Relaxed structures from a DFT study of Hf(NMe2)4 adsorbed on Ge(100)-(2×1), with one Cl on each dimer atom

They can include metastable forms and reference structures, such as a clean host or a free molecule. Learned potentials proposed many of the starting structures, and made any amorphous part.

A slab (C8Cl8Ge56H40HfN4), relaxed in r2SCAN+rVV10 with the first 32 atoms held:
117
Lattice="11.3135 0 0 0 11.3135 0 0 0 35" pbc="T T F"
H 3.676 0.848 5.005
H 9.331 0.846 5
H 4.809 1.98 5.005
H 10.467 1.982 5
H 0.846 3.675 5
H 6.505 3.676 5.005
H 1.982 4.811 5
H 7.637 4.809 5.005
H 3.675 6.503 5
H 9.333 6.505 5.005
H 4.811 7.639 5
H 10.465 7.637 5.005
H 0.848 9.333 5.005
H 6.503 9.331 5
H 1.98 10.465 5.005
H 7.639 10.467 5
Ge 2.828 0 5.937
Ge 8.485 0 5.937
Ge 0 2.828 5.937
Ge 5.657 2.828 5.937
Ge 2.828 5.657 5.937
Ge 8.485 5.657 5.937
Ge 0 8.485 5.937
Ge 5.657 8.485 5.937
Ge 1.414 1.414 7.351
Ge 7.071 1.414 7.351
Ge 4.243 4.243 7.351
Ge 9.899 4.243 7.351
Ge 1.414 7.071 7.351
Ge 7.071 7.071 7.351
Ge 4.243 9.899 7.351
Ge 9.899 9.899 7.351
Ge 11.293 0.018 8.758
Ge 2.808 2.849 8.755
Ge 8.505 2.809 8.758
Ge 0.019 5.637 8.758
Ge 5.637 5.676 8.757
Ge 2.848 8.466 8.757
Ge 8.466 8.504 8.756
Ge 5.675 11.294 8.759
Ge 4.238 1.416 10.093
Ge 7.071 4.244 10.093
Ge 9.899 7.072 10.094
Ge 1.413 9.898 10.095
Ge 9.899 1.414 10.243
Ge 1.414 4.24 10.242
Ge 4.241 7.07 10.243
Ge 7.072 9.898 10.242
Ge 2.82 0.005 11.468
Ge 5.656 2.828 11.465
Ge 8.482 5.661 11.469
Ge 0.002 8.481 11.472
Ge 0 2.827 11.697
Ge 2.826 5.656 11.696
Ge 5.657 8.484 11.694
Ge 8.488 11.31 11.696
Ge 1.466 1.346 13.021
Ge 7.007 1.472 13.003
Ge 4.306 4.182 13.007
Ge 9.835 4.307 13.004
Ge 7.13 7.009 13.017
Ge 1.35 7.127 13.017
Ge 9.968 9.836 13.012
Ge 4.176 9.962 12.997
Ge 7.962 3.345 14.25
Ge 5.127 0.522 14.251
Ge 3.349 2.308 14.252
Ge 6.181 5.129 14.266
Ge 10.785 6.173 14.271
Ge 9.006 7.968 14.265
Ge 2.312 9.004 14.257
Ge 0.518 10.784 14.29
Cl 5.633 0.003 16.28
Cl 2.841 2.832 16.281
Cl 8.486 2.797 16.268
Cl 5.686 5.635 16.301
Cl 11.291 5.602 16.289
Cl 2.908 8.448 16.253
Cl 8.482 8.539 16.277
Cl 11.308 11.272 16.328
H 0.19 2.538 17.709
H 0.016 8.285 17.698
H 8.593 11.263 18.119
H 2.053 0.827 18.359
H 1.12 9.423 18.473
H 7.365 1.118 18.617
C 0.383 8.642 18.672
C 11.168 2.446 18.752
H 10.088 2.604 18.773
H 7.066 10.692 18.803
C 7.836 0.162 18.887
H 9.249 7.645 18.897
H 0.904 7.796 19.148
N 0.184 1.159 19.32
H 0.326 3.265 19.317
C 1.613 0.911 19.362
N 10.622 9.142 19.497
C 9.659 8.105 19.808
H 2.146 1.711 19.897
H 1.829 11.287 19.893
N 8.426 0.202 20.21
Hf 10.395 11.037 20.246
H 10.112 7.296 20.403
H 8.818 8.512 20.379
H 6.968 1.461 21.076
C 7.452 0.486 21.237
H 6.652 11.044 21.258
H 7.931 0.503 22.217
H 0.381 1.668 22.225
N 10.943 11.022 22.203
H 10.309 9.045 22.528
C 0.263 0.812 22.893
C 10.784 9.87 23.065
H 1.26 0.537 23.27
H 0.439 9.506 23.441
H 10.984 1.14 23.76
H 10.162 10.104 23.941

A slab (C8Cl8Ge56H40HfN4), relaxed in r2SCAN+rVV10 with the first 32 atoms held:
117
Lattice="11.3135 0 0 0 11.3135 0 0 0 35" pbc="T T F"
H 3.676 0.848 5.005
H 9.331 0.846 5
H 4.809 1.98 5.005
H 10.467 1.982 5
H 0.846 3.675 5
H 6.505 3.676 5.005
H 1.982 4.811 5
H 7.637 4.809 5.005
H 3.675 6.503 5
H 9.333 6.505 5.005
H 4.811 7.639 5
H 10.465 7.637 5.005
H 0.848 9.333 5.005
H 6.503 9.331 5
H 1.98 10.465 5.005
H 7.639 10.467 5
Ge 2.828 0 5.937
Ge 8.485 0 5.937
Ge 0 2.828 5.937
Ge 5.657 2.828 5.937
Ge 2.828 5.657 5.937
Ge 8.485 5.657 5.937
Ge 0 8.485 5.937
Ge 5.657 8.485 5.937
Ge 1.414 1.414 7.351
Ge 7.071 1.414 7.351
Ge 4.243 4.243 7.351
Ge 9.899 4.243 7.351
Ge 1.414 7.071 7.351
Ge 7.071 7.071 7.351
Ge 4.243 9.899 7.351
Ge 9.899 9.899 7.351
Ge 11.293 0.02 8.756
Ge 2.811 2.848 8.756
Ge 8.502 2.81 8.758
Ge 0.02 5.637 8.757
Ge 5.639 5.674 8.759
Ge 2.85 8.463 8.756
Ge 8.465 8.505 8.756
Ge 5.676 11.296 8.758
Ge 4.245 1.419 10.097
Ge 7.069 4.24 10.1
Ge 9.896 7.07 10.091
Ge 1.414 9.898 10.086
Ge 9.897 1.414 10.241
Ge 1.418 4.243 10.24
Ge 4.244 7.069 10.244
Ge 7.069 9.898 10.241
Ge 5.654 2.832 11.484
Ge 8.483 5.658 11.47
Ge 11.312 8.486 11.459
Ge 2.827 11.311 11.459
Ge 0.002 2.828 11.689
Ge 2.833 5.652 11.699
Ge 5.659 8.482 11.697
Ge 8.481 11.312 11.694
Ge 1.476 1.348 12.998
Ge 7.009 1.472 13.018
Ge 4.308 4.187 13.035
Ge 9.841 4.303 13.003
Ge 7.129 7.003 13.017
Ge 1.351 7.134 12.996
Ge 9.961 9.836 13.002
Ge 4.178 9.962 13.002
Ge 2.299 9.01 14.246
Ge 5.13 0.515 14.268
Ge 3.341 2.301 14.259
Ge 7.97 3.351 14.255
Ge 6.191 5.134 14.298
Ge 10.796 6.179 14.252
Ge 9.011 7.961 14.253
Ge 0.518 10.792 14.254
Cl 2.749 2.813 16.266
Cl 8.509 2.844 16.282
Cl 0.02 5.66 16.273
Cl 2.817 8.473 16.269
Cl 8.497 8.492 16.277
Cl 5.642 11.256 16.283
Cl 11.312 11.302 16.281
Cl 5.803 5.619 16.369
H 5.362 8.232 17.644
H 5.666 2.643 17.701
H 8.484 5.434 18.208
H 3.488 6.48 18.199
H 4.496 3.719 18.466
H 9.571 6.764 18.618
C 5.269 2.975 18.671
C 5.662 8.118 18.695
H 6.739 8.28 18.756
H 7.792 2.14 18.916
C 9.137 5.829 18.997
H 4.785 2.103 19.138
H 9.961 5.109 19.125
C 3.895 6.564 19.217
N 5.323 6.814 19.22
H 5.161 8.92 19.261
N 6.304 3.528 19.512
H 3.663 5.625 19.738
H 3.342 7.364 19.732
C 7.329 2.553 19.825
Hf 6.467 5.433 20.212
N 8.4 6.037 20.23
H 6.918 1.703 20.392
H 8.125 3.003 20.427
H 9.67 7.536 21.005
C 9.236 6.564 21.283
H 10.075 5.89 21.512
N 5.837 5.431 22.144
H 5.747 7.532 22.117
H 8.655 6.7 22.197
H 5.801 3.368 22.5
C 5.557 6.694 22.796
C 5.588 4.306 23.016
H 4.507 6.764 23.119
H 4.539 4.276 23.35
H 6.183 6.839 23.688
H 6.212 4.349 23.921

A slab (C8Cl8Ge56H40HfN4), relaxed in r2SCAN+rVV10 with the first 32 atoms held:
117
Lattice="11.3135 0 0 0 11.3135 0 0 0 35" pbc="T T F"
H 3.676 0.848 5.005
H 9.331 0.846 5
H 4.809 1.98 5.005
H 10.467 1.982 5
H 0.846 3.675 5
H 6.505 3.676 5.005
H 1.982 4.811 5
H 7.637 4.809 5.005
H 3.675 6.503 5
H 9.333 6.505 5.005
H 4.811 7.639 5
H 10.465 7.637 5.005
H 0.848 9.333 5.005
H 6.503 9.331 5
H 1.98 10.465 5.005
H 7.639 10.467 5
Ge 2.828 0 5.937
Ge 8.485 0 5.937
Ge 0 2.828 5.937
Ge 5.657 2.828 5.937
Ge 2.828 5.657 5.937
Ge 8.485 5.657 5.937
Ge 0 8.485 5.937
Ge 5.657 8.485 5.937
Ge 1.414 1.414 7.351
Ge 7.071 1.414 7.351
Ge 4.243 4.243 7.351
Ge 9.899 4.243 7.351
Ge 1.414 7.071 7.351
Ge 7.071 7.071 7.351
Ge 4.243 9.899 7.351
Ge 9.899 9.899 7.351
Ge 11.294 0.019 8.758
Ge 2.81 2.847 8.757
Ge 8.504 2.81 8.757
Ge 0.019 5.637 8.758
Ge 5.637 5.677 8.758
Ge 2.849 8.466 8.756
Ge 8.465 8.505 8.757
Ge 5.676 11.294 8.758
Ge 4.242 1.413 10.095
Ge 7.07 4.242 10.094
Ge 9.897 7.072 10.093
Ge 1.417 9.899 10.092
Ge 9.896 1.413 10.241
Ge 1.414 4.24 10.242
Ge 4.244 7.074 10.242
Ge 7.071 9.899 10.243
Ge 5.657 2.827 11.47
Ge 8.48 5.66 11.468
Ge 0.001 8.486 11.464
Ge 2.829 11.312 11.472
Ge 8.483 0.001 11.698
Ge 11.311 2.825 11.693
Ge 2.83 5.656 11.691
Ge 5.657 8.488 11.699
Ge 1.472 1.348 13.009
Ge 7.006 1.476 13.016
Ge 4.307 4.184 13.006
Ge 9.833 4.303 13.002
Ge 7.129 7.01 13.015
Ge 1.353 7.131 13.002
Ge 9.967 9.84 13.007
Ge 4.182 9.964 13.019
Ge 10.79 6.176 14.249
Ge 5.125 0.534 14.273
Ge 3.341 2.316 14.254
Ge 7.962 3.354 14.262
Ge 6.173 5.139 14.274
Ge 9.015 7.963 14.25
Ge 2.308 8.997 14.261
Ge 0.528 10.785 14.27
Cl 5.62 0.034 16.312
Cl 8.526 2.808 16.27
Cl 2.793 2.864 16.266
Cl 5.634 5.654 16.299
Cl 11.291 5.661 16.28
Cl 2.833 8.434 16.276
Cl 8.531 8.49 16.282
Cl 0.021 11.301 16.299
H 5.693 8.64 17.659
H 5.848 3.153 17.781
H 2.935 5.679 18.147
H 7.691 4.872 18.418
H 6.771 7.487 18.447
C 6.05 8.285 18.637
H 1.694 4.534 18.672
C 5.529 3.218 18.831
H 1.411 6.282 18.812
H 3.631 9.332 18.825
H 4.452 3.043 18.866
C 2.173 5.494 18.918
H 6.589 9.123 19.107
H 6.026 2.398 19.371
N 5.848 4.5 19.415
C 7.273 4.775 19.43
N 4.962 7.814 19.462
C 4.015 8.873 19.747
H 7.831 3.982 19.949
H 7.482 5.713 19.962
N 2.76 5.481 20.243
Hf 4.732 5.946 20.291
H 3.155 8.488 20.305
H 4.472 9.68 20.34
H 1.294 4.257 21.144
C 1.782 5.233 21.275
H 0.986 5.993 21.27
H 6.269 4.182 22.338
H 2.258 5.244 22.257
N 5.262 6.019 22.253
H 4.362 7.903 22.513
C 6.029 5.031 22.981
C 4.939 7.165 23.077
H 6.973 5.45 23.36
H 5.843 7.67 23.448
H 5.473 4.65 23.85
H 4.342 6.876 23.955

A slab (C8Cl8Ge56H40HfN4), relaxed in r2SCAN+rVV10 with the first 32 atoms held:
117
Lattice="11.3135 0 0 0 11.3135 0 0 0 35" pbc="T T F"
H 3.676 0.848 5.005
H 9.331 0.846 5
H 4.809 1.98 5.005
H 10.467 1.982 5
H 0.846 3.675 5
H 6.505 3.676 5.005
H 1.982 4.811 5
H 7.637 4.809 5.005
H 3.675 6.503 5
H 9.333 6.505 5.005
H 4.811 7.639 5
H 10.465 7.637 5.005
H 0.848 9.333 5.005
H 6.503 9.331 5
H 1.98 10.465 5.005
H 7.639 10.467 5
Ge 2.828 0 5.937
Ge 8.485 0 5.937
Ge 0 2.828 5.937
Ge 5.657 2.828 5.937
Ge 2.828 5.657 5.937
Ge 8.485 5.657 5.937
Ge 0 8.485 5.937
Ge 5.657 8.485 5.937
Ge 1.414 1.414 7.351
Ge 7.071 1.414 7.351
Ge 4.243 4.243 7.351
Ge 9.899 4.243 7.351
Ge 1.414 7.071 7.351
Ge 7.071 7.071 7.351
Ge 4.243 9.899 7.351
Ge 9.899 9.899 7.351
Ge 11.293 0.021 8.756
Ge 2.809 2.848 8.758
Ge 8.502 2.81 8.758
Ge 0.02 5.637 8.757
Ge 5.638 5.676 8.757
Ge 2.847 8.465 8.757
Ge 8.465 8.505 8.757
Ge 5.675 11.296 8.757
Ge 4.242 1.416 10.096
Ge 7.067 4.242 10.097
Ge 9.899 7.07 10.092
Ge 1.413 9.901 10.09
Ge 9.899 1.416 10.242
Ge 1.412 4.241 10.243
Ge 4.241 7.068 10.241
Ge 7.071 9.902 10.241
Ge 2.827 0 11.466
Ge 5.65 2.832 11.476
Ge 8.487 5.654 11.468
Ge 11.311 8.489 11.463
Ge 8.485 0.004 11.694
Ge 11.312 2.828 11.699
Ge 2.828 5.654 11.696
Ge 5.655 8.486 11.688
Ge 1.478 1.352 13.009
Ge 7.008 1.478 13.01
Ge 4.294 4.178 13.025
Ge 9.834 4.303 13.018
Ge 7.133 7.013 13
Ge 1.35 7.136 12.999
Ge 9.961 9.841 13.007
Ge 4.181 9.959 13.003
Ge 5.134 0.518 14.253
Ge 3.346 2.296 14.284
Ge 7.952 3.355 14.269
Ge 6.175 5.146 14.253
Ge 10.788 6.19 14.251
Ge 9.003 7.969 14.257
Ge 2.306 9.005 14.254
Ge 0.525 10.79 14.257
Cl 0.013 0.005 16.285
Cl 2.867 2.716 16.346
Cl 8.442 2.843 16.304
Cl 0.005 5.69 16.277
Cl 5.661 5.703 16.271
Cl 2.818 8.474 16.278
Cl 8.495 8.486 16.285
Cl 5.658 11.289 16.271
H 11.172 2.806 17.602
H 5.342 3.13 17.824
H 2.616 0.05 18.221
H 0.915 3.969 18.408
H 3.615 4.984 18.364
C 0.147 3.212 18.584
H 3.918 10.259 18.675
H 10.573 0.703 18.821
H 5.376 1.73 18.907
C 5.219 2.809 18.867
H 10.575 3.719 18.998
C 2.958 10.68 19.009
H 2.233 9.853 19.057
N 3.913 3.146 19.386
H 6.019 3.296 19.448
C 3.663 4.573 19.383
N 0.638 2.181 19.467
C 10.943 1.179 19.743
H 2.709 4.803 19.875
H 4.446 5.123 19.926
N 3.085 0.055 20.279
H 10.069 1.612 20.253
Hf 2.492 1.994 20.292
H 0.032 0.386 20.383
H 4.533 10.066 21.096
C 3.547 10.494 21.331
H 2.86 9.648 21.487
N 2.383 2.573 22.238
H 4.478 2.738 22.326
H 3.628 11.039 22.273
H 0.302 2.537 22.483
C 3.6 2.883 22.962
C 1.205 2.77 23.052
H 3.613 3.926 23.312
H 1.122 3.811 23.401
H 3.72 2.241 23.848
H 1.218 2.13 23.946

A slab (C8Cl8Ge56H40HfN4), relaxed in r2SCAN+rVV10 with the first 32 atoms held:
117
Lattice="11.3135 0 0 0 11.3135 0 0 0 35" pbc="T T F"
H 3.676 0.848 5.005
H 9.331 0.846 5
H 4.809 1.98 5.005
H 10.467 1.982 5
H 0.846 3.675 5
H 6.505 3.676 5.005
H 1.982 4.811 5
H 7.637 4.809 5.005
H 3.675 6.503 5
H 9.333 6.505 5.005
H 4.811 7.639 5
H 10.465 7.637 5.005
H 0.848 9.333 5.005
H 6.503 9.331 5
H 1.98 10.465 5.005
H 7.639 10.467 5
Ge 2.828 0 5.937
Ge 8.485 0 5.937
Ge 0 2.828 5.937
Ge 5.657 2.828 5.937
Ge 2.828 5.657 5.937
Ge 8.485 5.657 5.937
Ge 0 8.485 5.937
Ge 5.657 8.485 5.937
Ge 1.414 1.414 7.351
Ge 7.071 1.414 7.351
Ge 4.243 4.243 7.351
Ge 9.899 4.243 7.351
Ge 1.414 7.071 7.351
Ge 7.071 7.071 7.351
Ge 4.243 9.899 7.351
Ge 9.899 9.899 7.351
Ge 11.288 0.029 8.749
Ge 8.494 2.82 8.762
Ge 2.8 2.854 8.761
Ge 0.017 5.641 8.757
Ge 5.648 5.669 8.762
Ge 2.866 8.449 8.751
Ge 8.464 8.499 8.761
Ge 5.672 11.298 8.758
Ge 1.421 9.894 10.043
Ge 4.246 1.432 10.092
Ge 7.07 4.248 10.128
Ge 9.893 7.059 10.102
Ge 9.893 1.429 10.235
Ge 7.056 9.889 10.24
Ge 1.41 4.26 10.251
Ge 4.256 7.05 10.253
Ge 0.019 8.494 11.419
Ge 2.827 11.297 11.418
Ge 5.633 2.846 11.503
Ge 8.498 5.652 11.519
Ge 8.469 0.007 11.661
Ge 11.288 2.861 11.698
Ge 2.848 5.643 11.723
Ge 5.676 8.45 11.719
Ge 1.478 1.36 12.924
Ge 9.958 9.84 12.922
Ge 7.01 1.478 12.993
Ge 1.356 7.153 12.976
Ge 4.157 9.937 12.975
Ge 4.336 4.207 13.104
Ge 9.824 4.306 13.095
Ge 7.163 6.988 13.083
Ge 5.137 0.476 14.201
Ge 3.342 2.24 14.22
Ge 2.223 9.08 14.224
Ge 0.469 10.855 14.169
Ge 7.936 3.301 14.343
Ge 10.851 6.199 14.288
Ge 9.075 8.018 14.277
Ge 6.199 5.171 14.452
H 5.086 7.833 15.054
H 3.443 6.056 15.216
C 5.557 7.433 15.963
H 6.605 7.723 15.977
C 3.963 5.673 16.106
N 5.409 5.962 16.058
Cl 11.312 0.088 16.195
Cl 8.52 2.314 16.175
H 3.778 4.606 16.189
Cl 0.438 5.638 16.178
Cl 8.72 9.041 16.16
Cl 5.572 11.105 16.213
Cl 2.679 2.4 16.285
Cl 8.376 5.684 16.374
Cl 2.466 8.792 16.361
H 5.043 7.894 16.806
H 3.535 6.172 16.973
H 5.04 3.471 17.437
H 6.093 2.082 17.697
C 5.613 2.929 18.2
Hf 6.583 5.685 18.202
H 9.599 7.013 18.206
N 6.585 3.795 18.834
H 3.93 8.366 18.842
H 4.879 2.53 18.915
H 5.696 8.434 19.008
H 2.803 6.154 19.132
N 4.897 6.484 19.054
C 9.264 7.131 19.233
H 7.958 2.28 19.332
H 3.806 4.707 19.334
C 4.798 7.902 19.338
N 7.933 6.587 19.424
H 9.294 8.202 19.483
C 3.744 5.773 19.563
C 7.398 3.099 19.805
H 9.988 6.627 19.889
H 8.113 3.785 20.259
H 4.688 8.088 20.417
H 6.779 2.66 20.6
H 3.657 5.878 20.655
C 7.547 6.745 20.822
H 6.56 6.321 21.013
H 7.527 7.805 21.116
H 8.267 6.24 21.481
